Relaxed surfaces of GaCdAsS (Pca21)

Miller indices refer to the conventional cell with roughly a = 6.9 Å, b = 8.1 Å, c = 6.6 Å. A slab's termination, or an adsorbate's site, needn't be the most stable one. Unless it was free, the lattice is the bulk crystal's, which may come from another functional.

A (010) slab (8 As, 8 Cd, 8 Ga and 8 S atoms), relaxed in r2SCAN+rVV10:
32
Lattice="6.6387 0 0 0 7.0105 0 0 0 28.4392" pbc="T T F"
S 2.754 0.385 7.073
S 6.073 3.121 7.073
Cd 0.37 0.864 7.618
Cd 3.689 2.641 7.618
Ga 6.598 4.042 9.129
Ga 3.278 6.473 9.129
As 2.404 4.196 9.226
As 5.724 6.32 9.226
Ga 6.596 0.554 11.13
As 2.403 0.675 11.07
As 5.722 2.83 11.07
Ga 3.276 2.951 11.13
S 2.68 3.958 13.146
Cd 0.12 4.111 13.071
Cd 3.44 6.405 13.071
S 6 6.558 13.146
S 2.68 0.453 15.293
S 6 3.052 15.293
Cd 0.12 0.605 15.368
Cd 3.44 2.9 15.368
Ga 6.596 4.059 17.31
Ga 3.276 6.456 17.31
As 2.403 4.18 17.369
As 5.722 6.335 17.369
As 2.404 0.691 19.213
As 5.724 2.814 19.213
Ga 6.598 0.537 19.31
Ga 3.278 2.968 19.31
Cd 0.37 4.369 20.821
Cd 3.689 6.147 20.821
S 2.754 3.89 21.366
S 6.073 6.626 21.366

A (320) slab (24 As, 24 Cd, 24 Ga and 24 S atoms), relaxed in r2SCAN+rVV10:
96
Lattice="6.6387 0 0 0 28.1104 0 0 0 24.8061" pbc="T T F"
As 5.78 10.976 6.94
S 2.763 27.656 7.036
As 5.758 3.765 7.057
As 2.467 20.784 7.085
S 2.728 6.357 7.204
As 2.421 13.497 7.265
S 6.051 18.245 7.301
S 6.039 25.069 7.382
Cd 3.6 18.585 7.706
Cd 0.307 5.933 7.76
Ga 3.619 11.491 7.787
Ga 0.135 12.957 7.797
Ga 0.293 20.243 7.821
Cd 3.615 25.473 7.814
Cd 0.489 27.25 7.842
Ga 3.621 4.397 7.865
Cd 3.439 0.67 9.185
Ga 6.538 2.987 9.224
Cd 0.062 10.041 9.209
S 2.67 9.962 9.233
Ga 3.225 21.668 9.215
Ga 3.248 14.517 9.332
As 5.706 14.502 9.31
S 2.689 16.805 9.279
Cd 0.123 16.882 9.331
As 5.69 21.693 9.263
Ga 6.6 23.954 9.316
As 2.371 3.037 9.429
Cd 3.445 7.513 9.37
S 6 0.7 9.473
S 6.017 7.571 9.508
As 2.402 23.95 9.495
S 2.649 20.46 11.173
As 5.707 4.079 11.257
As 5.714 25.045 11.321
S 2.662 27.368 11.268
Ga 3.267 4.136 11.428
Ga 6.588 6.34 11.434
Cd 3.405 11.181 11.405
S 5.978 11.233 11.407
Ga 6.584 13.505 11.354
As 2.385 13.566 11.409
Cd 3.419 18.01 11.435
Cd 0.083 20.593 11.404
As 2.392 6.406 11.491
S 5.99 18.111 11.484
Ga 3.27 25.099 11.465
Cd 0.096 27.428 11.549
S 2.671 2.915 13.322
As 5.712 14.62 13.315
Cd 3.415 21.708 13.258
Ga 6.589 24.037 13.342
Cd 3.403 0.433 13.402
Cd 0.1 3.016 13.371
As 5.705 7.46 13.397
Cd 0.085 9.845 13.401
S 2.659 9.793 13.399
Ga 3.268 14.685 13.372
Ga 6.587 16.89 13.378
Ga 3.265 7.52 13.452
As 2.387 16.947 13.549
S 5.981 21.769 13.538
As 2.395 24.091 13.486
S 5.969 0.566 13.633
S 2.698 13.455 15.299
S 2.68 20.326 15.333
As 5.721 25.186 15.311
Cd 0.125 13.513 15.436
As 5.69 17.989 15.377
Cd 3.442 4.144 15.475
S 6.009 4.221 15.527
As 2.387 6.524 15.496
Ga 6.567 6.509 15.474
Ga 3.281 25.182 15.49
As 2.37 27.443 15.543
Cd 3.382 10.985 15.597
S 5.99 11.064 15.573
Ga 3.219 18.038 15.582
Cd 0.119 20.356 15.622
Ga 6.544 27.468 15.591
Ga 0.302 16.629 16.941
Ga 3.613 0.783 16.985
Ga 3.454 8.069 17.009
Ga 0.3 9.535 17.019
Cd 3.626 15.093 17.046
Cd 3.809 21.886 16.964
Cd 0.295 23.663 16.992
Cd 0.28 2.44 17.1
S 2.72 24.067 17.424
S 2.732 2.781 17.506
As 5.74 7.529 17.541
S 6.048 14.668 17.602
As 5.787 0.242 17.721
As 2.438 17.261 17.749
S 6.082 21.48 17.77
As 2.461 10.05 17.866

A (100) slab (8 As, 8 Cd, 8 Ga and 8 S atoms), relaxed in r2SCAN+rVV10:
32
Lattice="6.6387 0 0 0 8.1213 0 0 0 26.2628" pbc="T T F"
As 5.835 0.905 6.869
S 6.133 5.17 7.303
Ga 3.714 0.966 7.84
Cd 3.746 5.183 7.808
S 2.665 2.946 8.344
Ga 6.525 7.204 8.334
Cd 0.02 2.889 8.354
As 2.371 7.218 8.567
As 5.722 7.178 10.661
Cd 3.42 2.941 10.84
S 5.988 2.961 10.875
Ga 3.285 7.185 10.852
Ga 6.572 0.95 11.909
Cd 0.096 5.173 11.948
S 2.666 5.162 11.853
As 2.369 0.937 12.089
As 5.688 0.937 14.173
Cd 3.415 5.173 14.315
Ga 3.252 0.95 14.354
S 5.986 5.162 14.41
Cd 0.101 2.941 15.423
S 2.669 2.961 15.388
Ga 6.605 7.185 15.411
As 2.402 7.178 15.602
As 5.69 7.218 17.696
Cd 3.34 2.889 17.909
S 5.984 2.946 17.919
Ga 3.205 7.204 17.929
Ga 0.394 0.966 18.422
Cd 0.426 5.183 18.455
S 2.814 5.17 18.96
As 2.516 0.905 19.393

A (210) slab (16 As, 16 Cd, 16 Ga and 16 S atoms), relaxed in r2SCAN+rVV10 with the first 24 atoms held:
64
Lattice="6.6387 0 0 0 17.691 0 0 0 26.8979" pbc="T T F"
Cd 3.481 17.534 11.271
S 6.04 17.563 11.42
Ga 0.003 2.13 11.549
As 2.439 2.183 11.663
Cd 3.481 6.624 12.162
S 6.04 6.712 12.286
S 2.72 9.078 12.257
Cd 0.162 9.167 12.38
As 5.759 13.607 12.879
Ga 3.322 13.661 12.994
S 2.72 15.919 13.122
Cd 0.162 15.948 13.271
As 5.759 3.031 13.627
Ga 3.322 3.077 13.744
Ga 0.003 5.257 14.017
As 2.439 5.304 14.134
Cd 3.481 10.077 14.49
S 6.04 10.106 14.639
Ga 0.003 12.364 14.767
As 2.439 12.418 14.882
Cd 3.481 16.858 15.381
S 2.72 1.622 15.475
S 6.04 16.947 15.504
Cd 0.162 1.71 15.599
As 5.854 0.126 6.934
As 2.477 2.624 7.531
Ga 3.694 0.581 7.793
Ga 0.198 2.002 7.993
S 6.109 7.307 8.121
As 2.526 9.858 8.206
Cd 3.659 7.602 8.55
Ga 0.34 9.244 8.845
S 6.142 14.089 8.919
S 2.7 16.563 9.004
Cd 0.064 16.565 9.095
Cd 3.739 14.281 9.371
Ga 3.297 3.374 9.713
As 5.757 3.375 9.658
S 2.737 5.659 9.906
Cd 0.169 5.734 10.006
Ga 3.281 10.478 10.432
As 5.745 10.544 10.425
Ga 0.007 12.797 10.748
As 2.442 12.725 10.928
As 5.742 6.15 16.103
Ga 3.275 6.106 16.293
S 2.737 8.429 16.335
Cd 0.171 8.491 16.562
As 5.77 13.297 16.839
Ga 3.328 13.267 17
As 2.423 15.504 17.341
Ga 6.598 15.543 17.332
Ga 0.394 4.708 17.527
Cd 3.379 2.761 17.732
S 6.017 2.682 17.87
Cd 3.853 9.812 18.123
Cd 0.346 11.596 18.338
As 2.535 5.137 18.383
S 6.141 9.333 18.843
S 2.772 11.939 18.799
Ga 3.675 16.823 18.896
Cd 0.385 0.722 19.183
S 2.815 1.073 19.6
As 5.847 16.184 19.55

A (010) slab (12 As, 12 Cd, 12 Ga and 12 S atoms), relaxed in r2SCAN+rVV10 with the first 16 atoms held:
48
Lattice="6.6387 0 0 0 7.0105 0 0 0 36.5606" pbc="T T F"
S 2.72 0.456 15.311
Cd 0.162 0.604 15.344
Cd 3.481 2.901 15.344
S 6.04 3.05 15.311
Ga 0.003 4.062 17.334
As 2.439 4.189 17.338
As 5.759 6.327 17.338
Ga 3.322 6.454 17.334
Ga 0.003 0.557 19.227
As 2.439 0.684 19.223
As 5.759 2.822 19.223
Ga 3.322 2.948 19.227
S 2.72 3.961 21.249
Cd 0.162 4.109 21.217
Cd 3.481 6.407 21.217
S 6.04 6.555 21.249
S 2.792 0.385 7.073
S 6.111 3.12 7.073
Cd 0.404 0.86 7.609
Cd 3.724 2.645 7.609
Ga 6.636 4.043 9.129
Ga 3.317 6.473 9.129
As 2.442 4.197 9.221
As 5.761 6.318 9.221
Ga 6.633 0.553 11.125
As 2.441 0.676 11.071
As 5.76 2.83 11.071
Ga 3.314 2.952 11.125
S 2.713 3.963 13.137
Cd 0.149 4.102 13.083
Cd 3.468 6.414 13.083
S 6.032 6.553 13.137
S 2.713 0.458 23.424
S 6.032 3.047 23.424
Cd 0.149 0.597 23.478
Cd 3.468 2.909 23.478
Ga 6.633 4.059 25.436
Ga 3.314 6.457 25.436
As 2.441 4.181 25.49
As 5.76 6.335 25.49
As 2.442 0.692 27.34
As 5.761 2.813 27.34
Ga 6.636 0.537 27.432
Ga 3.317 2.968 27.432
Cd 0.404 4.365 28.951
Cd 3.724 6.15 28.951
S 2.792 3.89 29.488
S 6.111 6.625 29.488
